Relaxed structures from a DFT study of an O vacancy holding one H in amorphous In-Zn oxide (In:Zn = 1:2)

They can include metastable forms and reference structures, such as a clean host or a free molecule. Learned potentials proposed many of the starting structures, and made any amorphous part.

A periodic cell (HIn24O83Zn48, charge +1), relaxed in r2SCAN:
156
Lattice="12.6061 0 0 0 12.6061 0 0 0 12.6061" pbc="T T T"
O 4.807 4.516 0.052
Zn 4.912 8.233 0.155
O 12.582 8.36 0.345
Zn 4.2 12.499 0.256
In 8.076 9.97 0.399
Zn 1.208 11.79 0.373
O 10.216 10.275 0.502
O 9.571 5.022 0.575
Zn 11.736 6.649 0.607
Zn 8.124 3.783 0.944
O 12.546 4.93 0.908
In 11.868 1.526 0.967
O 6.111 9.496 1.046
O 4.224 1.768 1.112
Zn 2.532 2.73 1.227
Zn 8.726 0.62 1.499
In 8.648 6.754 1.482
O 1.234 1.278 1.654
O 7.511 2.15 1.767
O 1.938 7.171 1.849
O 7.198 5.326 1.911
O 4.845 7.144 1.885
O 0.725 10.71 1.862
O 7.855 11.472 1.949
In 5.096 5.028 2.043
Zn 11.328 10.959 2.03
O 10.628 0.178 2.135
O 10.675 2.784 2.121
Zn 1.429 5.318 2.129
Zn 0.741 8.761 2.13
O 4.11 11.861 2.109
Zn 5.898 11.145 2.232
O 10.635 6.755 2.362
O 2.951 4.239 2.522
In 11.027 4.692 2.581
O 8.219 8.375 2.78
Zn 2.44 11.194 2.788
Zn 4.479 1.08 2.906
Zn 3.331 7.656 3.094
In 6.197 8.3 3.06
Zn 8.682 10.264 3.347
Zn 1.296 1.088 3.584
Zn 10.694 1.506 3.621
O 5.306 3.723 3.641
O 2.889 9.501 3.62
O 10.671 9.971 3.596
O 0.223 4.946 3.691
In 6.991 2.428 3.792
Zn 10.964 8.036 3.752
O 0.335 8.247 4.022
O 6.021 10.216 3.962
O 3.084 1.658 4.221
O 5.8 0.748 4.274
O 1.377 11.82 4.424
O 8.977 1.718 4.465
O 12.368 1.756 4.574
In 3.383 3.75 4.627
O 4.84 7.716 4.601
H 2.574 6.381 4.664
Zn 0.889 6.51 4.69
O 10.335 4.481 4.896
Zn 4.329 9.708 4.994
In 1.336 9.781 5.11
O 8.669 10.824 5.207
Zn 6.319 11.687 5.249
Zn 9.1 0.135 5.5
In 12.38 3.737 5.452
O 7.246 3.381 5.676
O 10.559 7.883 5.702
Zn 0.108 0.046 5.816
Zn 9.224 3.196 5.844
Zn 9.678 6.085 5.827
In 10.565 10.107 5.779
In 3.684 0.63 5.951
O 1.8 3.59 6.086
O 4.454 11.335 6.108
O 4.308 4.81 6.271
In 3.769 6.942 6.267
O 0.225 5.813 6.391
O 2.76 8.873 6.364
O 10.851 12.565 6.362
In 6.373 5.106 6.506
O 7.92 6.482 6.567
O 12.504 10.307 6.555
O 7.443 12.599 6.619
O 1.776 0.469 6.884
Zn 11.668 7.151 7.191
Zn 8.113 10.865 7.237
O 4.787 1.758 7.329
In 6.934 1.846 7.311
O 6.513 9.886 7.3
O 11.955 2.778 7.428
Zn 6.995 8.089 7.363
O 5.47 6.907 7.583
Zn 1.244 2.171 7.722
O 9.048 2.474 7.66
O 10.336 5.765 7.77
O 9.881 10.247 7.849
Zn 10.593 1.215 7.872
In 1.499 5.038 7.864
Zn 4.801 10.462 7.905
O 2.694 6.707 8.141
O 6.488 3.856 8.247
Zn 2.031 8.665 8.186
In 4.43 3.518 8.544
Zn 2.193 12.149 8.547
Zn 11.053 4.123 8.551
Zn 8.76 6.395 8.565
O 0.068 8.054 8.588
In 11.999 10.089 8.63
O 2.389 3.429 8.801
O 8.105 8.154 9.102
O 3.886 9.073 9.084
O 1.422 10.452 9.172
O 4.069 11.778 9.193
In 4.473 7.12 9.438
O 1.423 1.049 9.509
O 7.103 1.3 9.481
O 0.03 4.917 9.474
Zn 9.059 9.725 9.573
O 10.776 0.521 9.733
In 7.916 3.361 9.685
Zn 5.199 0.592 9.795
O 4.511 5.122 9.996
O 9.926 3.708 10.145
Zn 0.032 6.821 10.082
O 7.996 5.62 10.222
O 4.465 2.299 10.379
O 10.908 9.911 10.391
Zn 2.545 2.201 10.502
Zn 12.544 0.864 10.563
In 3.107 10.336 10.602
Zn 7.579 7.547 10.858
Zn 7.584 0.136 11.024
Zn 10.165 2.029 11.001
O 8.282 10.885 11.015
O 5.713 7.255 11.232
Zn 6.114 5.246 11.291
Zn 9.706 5.367 11.267
O 1.649 6.149 11.301
O 11.105 6.739 11.298
In 0.34 4.34 11.521
Zn 3.251 4.955 11.502
In 10.346 11.676 11.465
O 11.965 2.494 11.695
O 7.201 3.52 11.696
O 5.802 0.306 11.817
O 2.692 11.935 11.855
O 2.151 3.366 11.994
Zn 10.868 8.72 11.978
O 3.24 8.833 12.015
O 9.165 0.783 12.108
O 12.181 12.443 12.191
In 5.537 2.431 12.265
O 8.681 8.022 12.371
Zn 1.823 7.661 12.505

A periodic cell (HIn24O83Zn48, charge +1), relaxed in HSE06:
156
Lattice="12.6061 0 0 0 12.6061 0 0 0 12.6061" pbc="T T T"
O 4.81 4.514 0.053
Zn 4.922 8.231 0.149
Zn 1.145 11.568 0.241
O 12.587 8.367 0.344
Zn 4.148 12.507 0.251
In 8.08 9.976 0.385
O 10.216 10.287 0.481
O 9.569 5.032 0.58
Zn 11.721 6.66 0.597
Zn 8.11 3.795 0.931
O 12.56 4.957 0.907
In 11.925 1.511 0.99
O 6.125 9.492 1.044
O 4.22 1.772 1.091
Zn 2.549 2.767 1.235
Zn 8.744 0.613 1.505
In 8.646 6.754 1.49
O 1.242 1.39 1.731
O 7.564 2.162 1.783
O 7.192 5.34 1.885
O 4.849 7.143 1.894
O 1.942 7.186 1.854
O 0.716 10.7 1.856
O 7.874 11.452 1.935
In 5.108 5.03 2.038
Zn 11.305 10.965 2.039
O 10.653 0.196 2.136
O 10.731 2.798 2.112
Zn 0.741 8.754 2.146
O 4.103 11.867 2.099
Zn 1.432 5.339 2.153
Zn 5.902 11.152 2.227
O 10.629 6.745 2.361
O 2.968 4.273 2.539
In 11.052 4.697 2.566
O 8.204 8.336 2.817
Zn 2.421 11.216 2.784
Zn 4.478 1.086 2.898
Zn 3.333 7.672 3.1
In 6.19 8.309 3.05
Zn 8.662 10.238 3.357
Zn 1.307 1.136 3.634
Zn 10.705 1.543 3.613
O 5.317 3.69 3.596
O 2.873 9.521 3.618
O 10.659 9.957 3.595
O 0.215 4.963 3.701
In 7.014 2.425 3.784
Zn 10.961 8.027 3.755
O 0.331 8.256 4.037
O 6.034 10.218 3.951
O 5.869 0.727 4.172
O 3.121 1.657 4.261
O 1.36 11.827 4.43
O 8.995 1.717 4.475
O 12.362 1.774 4.61
In 3.41 3.752 4.616
O 4.843 7.747 4.598
H 2.582 6.403 4.659
Zn 0.881 6.519 4.713
O 10.345 4.474 4.921
Zn 4.33 9.729 4.969
In 1.334 9.791 5.108
O 8.694 10.825 5.21
Zn 6.306 11.723 5.222
Zn 9.121 0.137 5.516
In 12.383 3.752 5.462
O 7.235 3.368 5.675
O 10.557 7.867 5.704
Zn 0.09 0.054 5.817
Zn 9.216 3.187 5.847
Zn 9.675 6.073 5.848
In 10.559 10.071 5.778
In 3.649 0.629 5.995
O 1.809 3.61 6.067
O 4.455 11.357 6.091
O 4.331 4.85 6.196
In 3.781 6.957 6.25
O 0.229 5.807 6.41
O 2.751 8.877 6.352
O 10.854 12.575 6.402
In 6.372 5.089 6.511
O 12.486 10.277 6.546
O 7.441 0 6.603
O 7.912 6.453 6.588
O 1.761 0.464 6.908
Zn 11.664 7.138 7.203
Zn 8.106 10.859 7.201
O 4.795 1.771 7.307
In 6.936 1.839 7.31
O 6.516 9.875 7.313
O 11.957 2.8 7.439
Zn 6.991 8.077 7.383
O 5.465 6.896 7.576
Zn 1.23 2.175 7.726
O 9.027 2.479 7.676
O 10.335 5.772 7.796
O 9.88 10.228 7.838
Zn 10.585 1.233 7.893
In 1.514 5.032 7.855
Zn 4.802 10.459 7.887
O 2.705 6.692 8.116
O 6.482 3.848 8.25
Zn 2.028 8.648 8.17
In 4.447 3.487 8.571
Zn 11.064 4.138 8.577
Zn 8.743 6.386 8.573
O 0.069 8.045 8.596
In 11.998 10.066 8.616
Zn 2.167 12.15 8.587
O 2.409 3.426 8.769
O 8.108 8.15 9.116
O 3.887 9.048 9.064
O 1.412 10.437 9.173
O 4.063 11.762 9.181
In 4.476 7.101 9.416
O 1.409 1.062 9.524
O 7.09 1.295 9.475
O 0.059 4.902 9.494
Zn 9.063 9.728 9.566
In 7.916 3.345 9.678
O 10.764 0.544 9.758
Zn 5.194 0.568 9.81
O 4.503 5.114 9.986
Zn 0.032 6.806 10.092
O 9.911 3.704 10.157
O 7.984 5.611 10.231
O 4.451 2.28 10.374
O 10.917 9.942 10.377
Zn 2.53 2.231 10.49
Zn 12.526 0.885 10.573
In 3.128 10.297 10.568
Zn 7.57 7.542 10.865
Zn 7.573 0.141 11.036
Zn 10.171 2.043 11.045
O 8.282 10.887 11.014
O 5.697 7.249 11.209
Zn 6.108 5.238 11.279
Zn 9.695 5.37 11.275
O 1.647 6.152 11.312
O 11.091 6.758 11.296
In 0.35 4.342 11.543
Zn 3.254 4.968 11.503
In 10.335 11.692 11.457
O 11.974 2.499 11.728
O 7.183 3.494 11.678
O 5.777 0.304 11.813
O 2.679 11.855 11.839
O 2.155 3.382 11.989
Zn 10.892 8.747 11.962
O 3.247 8.826 12.001
O 9.154 0.775 12.109
In 5.517 2.429 12.245
O 12.179 12.436 12.19
O 8.652 8.023 12.393
Zn 1.829 7.662 12.513

A periodic cell (In24O84Zn48), relaxed in r2SCAN:
156
Lattice="12.6061 0 0 0 12.6061 0 0 0 12.6061" pbc="T T T"
O 4.784 4.53 0.038
Zn 4.879 8.238 0.205
Zn 4.213 12.495 0.239
O 12.553 8.371 0.285
In 8.061 9.961 0.399
Zn 1.223 11.87 0.43
O 10.203 10.269 0.489
O 9.549 5.019 0.575
Zn 11.742 6.651 0.574
In 11.838 1.515 0.94
Zn 8.08 3.796 0.946
O 12.516 4.915 0.857
O 6.089 9.513 1.035
O 4.218 1.763 1.093
Zn 2.505 2.701 1.17
Zn 8.713 0.64 1.494
In 8.626 6.769 1.463
O 1.216 1.226 1.614
O 7.487 2.165 1.794
O 1.884 7.152 1.754
O 7.155 5.356 1.859
O 0.747 10.686 1.858
O 7.851 11.492 1.923
In 5.046 5.052 2.031
O 4.809 7.18 1.992
Zn 11.337 10.945 2.004
O 10.623 0.163 2.12
O 10.653 2.768 2.098
Zn 1.416 5.295 2.085
Zn 0.723 8.741 2.073
O 4.103 11.881 2.109
Zn 5.888 11.153 2.198
O 10.626 6.763 2.333
O 2.932 4.193 2.396
In 11.004 4.687 2.527
O 8.19 8.409 2.726
Zn 2.484 11.106 2.789
Zn 4.408 1.112 2.908
Zn 3.216 7.538 3.13
In 6.181 8.321 3.149
Zn 8.668 10.28 3.333
Zn 1.32 1.088 3.565
Zn 10.684 1.494 3.604
O 0.194 4.903 3.64
O 2.991 9.427 3.646
O 10.669 9.963 3.566
O 5.29 3.862 3.706
Zn 10.986 8.033 3.727
In 6.928 2.474 3.799
O 6.057 10.298 3.939
O 0.365 8.242 3.986
O 3.053 1.77 4.214
O 5.7 0.827 4.336
O 8.952 1.701 4.43
O 1.414 11.798 4.391
O 12.367 1.738 4.54
O 2.804 6.173 4.546
In 3.304 3.961 4.606
Zn 0.858 6.476 4.66
O 10.316 4.478 4.869
O 5.23 7.837 4.95
Zn 4.403 9.684 5.07
In 1.383 9.756 5.094
O 8.697 10.818 5.197
Zn 6.286 11.736 5.247
In 12.361 3.725 5.421
Zn 9.112 0.133 5.484
O 7.255 3.374 5.677
O 10.562 7.88 5.67
In 10.593 10.108 5.749
Zn 0.142 0.03 5.782
Zn 9.231 3.172 5.81
Zn 9.672 6.081 5.808
In 3.734 0.715 5.912
O 1.762 3.601 6.095
O 4.436 11.373 6.107
In 3.818 6.914 6.266
O 10.877 12.545 6.325
O 4.336 4.678 6.45
O 0.186 5.807 6.369
O 2.777 8.86 6.366
In 6.383 5.101 6.507
O 7.913 6.491 6.537
O 12.53 10.294 6.527
O 7.453 12.6 6.595
O 1.805 0.489 6.838
Zn 11.649 7.148 7.176
Zn 6.912 8.094 7.239
Zn 8.116 10.844 7.194
In 6.967 1.846 7.322
O 6.499 9.907 7.301
O 4.821 1.681 7.433
O 11.939 2.767 7.403
O 9.08 2.447 7.62
Zn 1.244 2.181 7.684
O 5.486 6.859 7.656
Zn 10.617 1.195 7.844
In 1.488 5.046 7.832
O 10.301 5.774 7.762
O 9.89 10.239 7.82
Zn 4.787 10.487 7.903
O 2.688 6.707 8.14
O 6.524 3.844 8.248
Zn 2.033 8.654 8.172
In 4.423 3.575 8.467
Zn 11.018 4.117 8.511
Zn 8.712 6.424 8.536
Zn 2.203 12.148 8.49
O 0.054 8.054 8.569
In 11.996 10.091 8.61
O 2.377 3.436 8.784
O 8.058 8.173 9.071
O 3.879 9.085 9.085
O 1.415 10.46 9.146
O 4.055 11.786 9.197
O 0.001 4.907 9.435
O 1.412 1.033 9.468
O 7.133 1.302 9.484
In 4.454 7.132 9.463
Zn 9.042 9.722 9.541
O 10.785 0.495 9.71
Zn 5.189 0.648 9.691
In 7.896 3.374 9.715
O 4.51 5.128 9.993
Zn 0.007 6.808 10.049
O 9.912 3.703 10.132
O 7.983 5.634 10.223
O 4.466 2.331 10.34
Zn 2.549 2.2 10.433
O 10.888 9.906 10.365
Zn 12.559 0.828 10.553
In 3.089 10.353 10.596
Zn 7.545 7.57 10.829
Zn 7.565 0.125 11.025
Zn 10.164 2.006 10.952
O 8.274 10.88 11.005
Zn 6.099 5.265 11.297
Zn 9.686 5.366 11.261
O 1.627 6.134 11.254
O 11.085 6.726 11.27
O 5.693 7.266 11.271
In 0.322 4.321 11.473
Zn 3.231 4.936 11.47
In 10.334 11.665 11.455
O 11.957 2.47 11.664
O 7.181 3.528 11.711
O 5.787 0.323 11.787
O 2.131 3.343 11.94
Zn 10.824 8.706 11.946
O 2.686 11.937 11.866
O 3.231 8.826 11.992
O 9.163 0.785 12.098
In 5.497 2.442 12.225
O 12.176 12.423 12.182
O 8.675 8.024 12.34
Zn 1.798 7.659 12.439

A periodic cell (HIn24O83Zn48, charge -1), relaxed in r2SCAN:
156
Lattice="12.6061 0 0 0 12.6061 0 0 0 12.6061" pbc="T T T"
O 4.765 4.486 0.021
Zn 5 8.22 0.249
In 8.046 10.042 0.341
Zn 4.347 12.368 0.289
O 0 8.352 0.364
Zn 1.211 11.781 0.375
O 5.975 9.855 0.531
O 10.218 10.297 0.469
O 9.543 5.022 0.588
Zn 11.709 6.671 0.624
Zn 8.108 3.752 0.946
O 12.552 4.966 0.935
In 11.856 1.502 0.975
O 4.24 1.729 1.109
Zn 2.543 2.69 1.207
Zn 8.691 0.535 1.538
In 8.594 6.77 1.461
O 1.225 1.27 1.661
O 7.525 2.115 1.788
O 7.173 5.275 1.929
O 2.025 7.213 1.879
O 0.68 10.718 1.869
In 5.021 4.989 1.999
O 5.016 7.122 1.963
O 7.858 11.402 1.973
O 10.631 0.172 2.146
O 10.697 2.795 2.129
Zn 0.781 8.777 2.147
Zn 11.232 10.915 2.077
Zn 1.438 5.379 2.162
Zn 5.837 10.784 2.224
O 4.132 11.82 2.16
O 10.598 6.763 2.352
O 2.913 4.216 2.501
In 11.016 4.708 2.588
O 7.96 8.252 2.801
Zn 2.398 11.251 2.776
Zn 4.472 1.035 2.908
Zn 3.511 7.821 2.986
Zn 8.336 10.076 3.485
Zn 1.28 1.115 3.599
Zn 10.69 1.509 3.62
O 5.265 3.729 3.638
O 2.911 9.579 3.615
O 10.553 9.893 3.583
O 0.208 4.992 3.701
Zn 10.992 8.011 3.749
In 6.966 2.441 3.778
In 6.534 7.065 3.812
O 0.361 8.256 4.032
O 6.207 10.273 4.028
O 3.063 1.665 4.219
O 5.704 0.852 4.392
O 1.325 11.834 4.412
O 8.969 1.7 4.452
O 12.354 1.784 4.581
In 3.361 3.764 4.637
Zn 0.929 6.532 4.724
O 4.691 7.796 4.67
H 2.562 6.214 4.79
O 10.332 4.503 4.901
Zn 4.487 9.751 4.863
In 1.381 9.8 5.123
Zn 6.334 11.776 5.225
O 8.701 10.816 5.269
Zn 9.13 0.124 5.497
In 12.37 3.761 5.457
O 7.256 3.371 5.639
O 10.595 7.857 5.708
Zn 0.115 0.037 5.831
Zn 9.227 3.192 5.81
In 10.577 10.063 5.75
In 3.743 0.647 5.939
Zn 9.67 6.086 5.878
O 1.784 3.578 6.081
O 4.448 11.311 6.089
In 6.4 5.2 6.29
In 3.713 6.955 6.325
O 10.868 0.007 6.381
O 4.299 4.76 6.358
O 0.224 5.811 6.413
O 2.649 8.836 6.43
O 12.502 10.339 6.538
O 7.458 0.029 6.614
O 7.982 6.532 6.733
O 1.816 0.458 6.877
Zn 11.675 7.151 7.22
Zn 8.121 10.888 7.236
In 6.957 1.898 7.285
O 4.81 1.726 7.392
O 11.986 2.798 7.443
Zn 6.992 8.109 7.48
O 6.544 9.915 7.466
O 9.081 2.516 7.639
O 5.441 6.951 7.596
Zn 1.279 2.169 7.685
O 10.37 5.765 7.815
O 9.915 10.248 7.838
Zn 10.604 1.25 7.877
In 1.472 5.037 7.894
Zn 4.776 10.47 7.887
O 6.531 3.932 8.157
O 2.673 6.693 8.218
Zn 2.006 8.662 8.248
In 4.46 3.624 8.429
Zn 11.047 4.109 8.57
Zn 8.767 6.381 8.609
O 0.049 8.059 8.626
In 12.009 10.11 8.618
Zn 2.201 12.142 8.556
O 2.417 3.436 8.768
O 3.884 9.087 9.087
O 8.151 8.162 9.172
O 1.421 10.462 9.214
O 4.068 11.788 9.197
O 1.43 1.058 9.502
O 7.128 1.349 9.453
O 0.023 4.902 9.516
In 4.486 7.147 9.477
Zn 9.085 9.755 9.559
O 10.778 0.566 9.741
Zn 5.197 0.655 9.684
In 7.883 3.415 9.665
O 4.519 5.136 9.986
Zn 0.022 6.814 10.108
O 9.902 3.714 10.154
O 4.49 2.357 10.309
O 7.997 5.627 10.264
Zn 2.582 2.236 10.437
O 10.942 9.93 10.391
Zn 12.547 0.923 10.559
In 3.164 10.322 10.64
Zn 7.576 7.568 10.896
Zn 7.589 0.171 10.995
Zn 10.127 2.047 11.027
O 8.334 10.954 10.952
Zn 6.107 5.24 11.304
Zn 9.706 5.366 11.286
O 1.63 6.135 11.327
O 11.089 6.756 11.319
O 5.729 7.221 11.274
Zn 3.232 4.946 11.454
In 10.367 11.702 11.451
In 0.336 4.338 11.563
O 5.8 0.335 11.742
O 11.935 2.511 11.72
O 7.182 3.511 11.701
O 2.756 11.872 11.935
O 2.148 3.342 11.975
O 3.3 8.731 11.974
Zn 10.884 8.749 11.985
O 9.164 0.788 12.136
In 5.492 2.416 12.213
O 12.211 12.462 12.169
O 8.678 8.067 12.396
Zn 1.845 7.656 12.521

A periodic cell (HIn24O83Zn48, charge -1), relaxed in HSE06:
156
Lattice="12.6061 0 0 0 12.6061 0 0 0 12.6061" pbc="T T T"
O 4.763 4.488 0.015
Zn 5.005 8.216 0.242
In 8.056 10.051 0.316
Zn 1.149 11.591 0.26
Zn 4.28 12.407 0.27
O 0.012 8.355 0.362
O 10.224 10.307 0.439
O 6.004 9.831 0.538
O 9.534 5.024 0.608
Zn 11.691 6.682 0.616
Zn 8.085 3.751 0.94
O 12.563 4.99 0.93
In 11.906 1.489 0.992
O 4.237 1.746 1.085
Zn 2.549 2.722 1.208
Zn 8.71 0.528 1.542
In 8.577 6.762 1.499
O 1.229 1.365 1.726
O 7.57 2.114 1.823
O 7.159 5.268 1.913
O 2.031 7.223 1.885
O 0.676 10.707 1.859
In 5.023 4.979 1.992
O 5.01 7.099 1.971
O 7.883 11.377 1.955
O 10.653 0.185 2.142
O 10.749 2.804 2.123
Zn 11.204 10.916 2.083
O 4.123 11.843 2.141
Zn 1.439 5.395 2.182
Zn 0.789 8.77 2.16
Zn 5.84 10.815 2.194
O 10.596 6.75 2.348
O 2.922 4.241 2.516
In 11.039 4.71 2.567
Zn 2.384 11.27 2.769
Zn 4.463 1.057 2.9
O 7.97 8.162 2.925
Zn 3.519 7.826 2.994
Zn 8.292 10.043 3.499
Zn 1.282 1.157 3.643
Zn 10.696 1.536 3.611
O 5.259 3.686 3.599
O 2.902 9.597 3.605
O 10.55 9.875 3.581
O 0.196 5.008 3.708
Zn 10.987 7.997 3.748
In 6.977 2.43 3.784
In 6.507 6.993 3.859
O 0.359 8.26 4.04
O 6.214 10.314 4.004
O 3.08 1.669 4.25
O 5.712 0.857 4.367
O 1.306 11.833 4.408
O 8.984 1.683 4.462
O 12.342 1.799 4.613
In 3.379 3.766 4.636
Zn 0.921 6.539 4.747
O 4.689 7.826 4.675
H 2.576 6.216 4.791
Zn 4.499 9.777 4.825
O 10.339 4.498 4.929
In 1.379 9.806 5.113
Zn 6.335 11.805 5.215
O 8.723 10.813 5.268
Zn 9.162 0.12 5.527
In 12.368 3.775 5.462
O 7.254 3.35 5.638
O 10.599 7.836 5.709
In 10.568 10.018 5.742
Zn 0.11 0.037 5.833
Zn 9.226 3.175 5.81
Zn 9.671 6.075 5.915
In 3.751 0.646 5.952
O 1.782 3.599 6.055
O 4.452 11.318 6.081
In 6.41 5.199 6.231
O 4.312 4.755 6.346
In 3.721 6.963 6.313
O 10.883 0.019 6.428
O 0.227 5.809 6.431
O 2.611 8.813 6.414
O 12.483 10.311 6.521
O 7.468 0.035 6.609
O 7.984 6.507 6.773
O 1.829 0.458 6.877
Zn 11.676 7.144 7.235
Zn 8.121 10.881 7.21
In 6.969 1.899 7.288
O 4.827 1.726 7.379
O 11.995 2.826 7.452
Zn 6.994 8.094 7.506
O 6.559 9.905 7.49
O 5.43 6.956 7.584
Zn 1.282 2.175 7.661
O 9.075 2.521 7.65
O 9.919 10.221 7.826
Zn 10.608 1.275 7.897
In 1.476 5.036 7.89
O 10.377 5.78 7.857
Zn 4.79 10.467 7.878
O 6.541 3.928 8.149
O 2.678 6.679 8.198
Zn 1.999 8.649 8.235
In 4.477 3.633 8.398
Zn 11.056 4.121 8.598
Zn 8.756 6.375 8.634
O 0.047 8.056 8.641
In 12.011 10.096 8.596
Zn 2.192 12.15 8.573
O 2.438 3.44 8.722
O 3.878 9.067 9.071
O 8.153 8.159 9.205
O 1.412 10.459 9.201
O 4.068 11.776 9.188
O 7.128 1.351 9.449
In 4.488 7.133 9.448
O 1.419 1.074 9.499
O 0.046 4.891 9.539
Zn 9.096 9.753 9.554
Zn 5.193 0.655 9.669
In 7.877 3.41 9.662
O 10.774 0.592 9.765
O 4.513 5.133 9.964
Zn 0.012 6.801 10.122
O 9.883 3.715 10.17
O 4.484 2.361 10.276
O 7.982 5.621 10.287
Zn 2.577 2.271 10.397
O 10.958 9.969 10.373
Zn 12.543 0.944 10.565
In 3.177 10.296 10.608
Zn 7.563 7.565 10.921
O 8.337 10.96 10.946
Zn 7.571 0.179 11.006
Zn 10.136 2.061 11.062
O 5.704 7.219 11.247
Zn 6.096 5.237 11.286
Zn 9.688 5.37 11.311
O 1.629 6.139 11.335
O 11.066 6.783 11.322
Zn 3.236 4.956 11.44
In 10.357 11.725 11.437
In 0.351 4.336 11.582
O 5.767 0.344 11.727
O 11.946 2.517 11.749
O 7.165 3.489 11.691
O 2.728 11.813 11.909
O 2.155 3.35 11.957
O 3.298 8.75 11.979
Zn 10.94 8.789 11.964
O 9.151 0.784 12.135
In 5.46 2.424 12.17
O 12.207 12.461 12.164
Zn 1.859 7.653 12.529
O 8.622 8.055 12.451

A periodic cell (In24O84Zn48), relaxed in r2SCAN:
156
Lattice="12.6061 0 0 0 12.6061 0 0 0 12.6061" pbc="T T T"
O 4.913 4.588 0.111
Zn 4.873 8.322 0.193
O 12.496 8.379 0.299
Zn 4.312 12.424 0.26
In 8.04 9.978 0.407
Zn 1.25 11.913 0.425
O 10.193 10.315 0.496
O 9.329 5.084 0.553
Zn 11.728 6.646 0.597
O 5.968 9.845 0.583
Zn 8.452 3.444 0.81
In 11.815 1.554 0.924
O 12.449 4.89 0.893
O 4.228 1.739 1.104
Zn 2.54 2.706 1.198
Zn 8.683 0.58 1.488
In 8.608 6.844 1.466
O 1.187 1.276 1.616
O 1.804 7.152 1.747
O 7.455 2.158 1.769
O 0.744 10.708 1.84
O 10.469 2.837 1.976
O 4.738 7.334 1.994
Zn 11.336 10.971 1.997
O 7.812 11.521 1.952
O 10.63 0.202 2.11
In 5.079 5.18 2.093
Zn 1.388 5.281 2.078
Zn 0.676 8.768 2.072
O 4.093 11.85 2.138
Zn 5.838 10.956 2.187
O 2.943 4.238 2.396
O 10.585 6.755 2.357
O 8.118 8.675 2.434
In 10.987 4.692 2.62
O 7.041 6.042 2.574
Zn 2.458 11.119 2.797
Zn 4.408 1.061 2.911
Zn 3.138 7.587 3.087
In 6.33 7.996 3.311
Zn 8.673 10.349 3.321
Zn 1.306 1.107 3.566
Zn 10.645 1.544 3.559
O 10.685 9.981 3.569
O 5.295 3.852 3.669
O 0.198 4.909 3.665
Zn 11.008 8.052 3.728
O 2.968 9.443 3.673
In 6.901 2.44 3.795
O 6.053 10.13 3.921
O 0.372 8.25 3.998
O 3.05 1.773 4.207
O 5.695 0.785 4.351
O 8.931 1.697 4.409
O 1.379 11.814 4.389
O 12.327 1.794 4.484
O 2.836 6.21 4.535
In 3.305 3.958 4.592
Zn 0.881 6.486 4.681
O 10.31 4.466 4.86
Zn 4.414 9.638 5.039
In 1.388 9.767 5.12
O 5.375 7.794 5.16
O 8.692 10.813 5.194
Zn 6.284 11.645 5.22
Zn 9.09 0.137 5.493
In 12.367 3.732 5.453
O 7.233 3.336 5.673
O 10.549 7.883 5.66
In 10.596 10.123 5.748
Zn 0.135 0.041 5.774
Zn 9.206 3.162 5.804
Zn 9.657 6.084 5.787
In 3.742 0.708 5.904
O 1.767 3.614 6.104
O 4.41 11.352 6.074
In 3.797 6.871 6.318
O 10.875 12.576 6.301
O 4.324 4.664 6.436
O 0.181 5.818 6.383
O 7.875 6.496 6.446
O 2.784 8.826 6.365
In 6.372 5.068 6.493
O 12.531 10.311 6.533
O 7.436 12.568 6.589
O 1.797 0.502 6.837
Zn 6.71 8.079 6.878
Zn 11.62 7.15 7.187
O 6.476 9.901 7.198
Zn 8.114 10.804 7.207
In 6.941 1.81 7.322
O 4.796 1.693 7.43
O 11.945 2.789 7.422
O 9.071 2.443 7.613
Zn 1.263 2.191 7.704
O 5.493 6.802 7.704
Zn 10.624 1.211 7.832
O 10.237 5.798 7.75
O 9.912 10.264 7.814
In 1.477 5.054 7.86
Zn 4.796 10.498 7.885
O 6.512 3.827 8.235
O 2.687 6.705 8.187
Zn 2.053 8.657 8.187
In 4.425 3.579 8.499
Zn 10.997 4.16 8.512
Zn 8.617 6.522 8.457
Zn 2.228 12.162 8.489
O 0.05 8.053 8.569
In 12.013 10.095 8.617
O 2.38 3.45 8.809
O 8.053 8.239 9.076
O 3.907 9.097 9.067
O 1.439 10.466 9.134
O 4.081 11.8 9.193
O 12.594 4.925 9.436
O 1.46 1.045 9.492
O 7.139 1.302 9.469
In 4.483 7.152 9.504
Zn 9.069 9.745 9.548
O 10.814 0.515 9.7
In 7.901 3.371 9.685
Zn 5.194 0.659 9.761
O 4.52 5.135 10.038
O 9.904 3.736 10.133
Zn 12.596 6.821 10.059
O 7.932 5.646 10.169
O 4.495 2.365 10.388
O 10.92 9.916 10.375
Zn 12.587 0.841 10.548
Zn 2.577 2.225 10.474
In 3.118 10.36 10.593
Zn 7.526 7.633 10.8
Zn 10.196 2.024 10.9
Zn 7.594 0.146 11.018
O 8.337 10.94 10.983
Zn 9.615 5.432 11.223
Zn 6.159 5.266 11.269
O 1.618 6.118 11.288
O 11.087 6.687 11.297
O 5.709 7.269 11.308
In 0.336 4.347 11.488
Zn 3.283 4.954 11.536
In 10.354 11.685 11.458
O 11.976 2.496 11.651
O 7.261 3.481 11.715
O 5.828 0.366 11.792
O 3.197 8.77 11.913
O 2.741 11.925 11.895
O 2.161 3.382 11.979
Zn 10.772 8.711 11.955
O 9.193 0.854 12.112
O 12.193 12.454 12.183
In 5.551 2.462 12.298
O 8.712 8.042 12.292
Zn 1.748 7.678 12.437
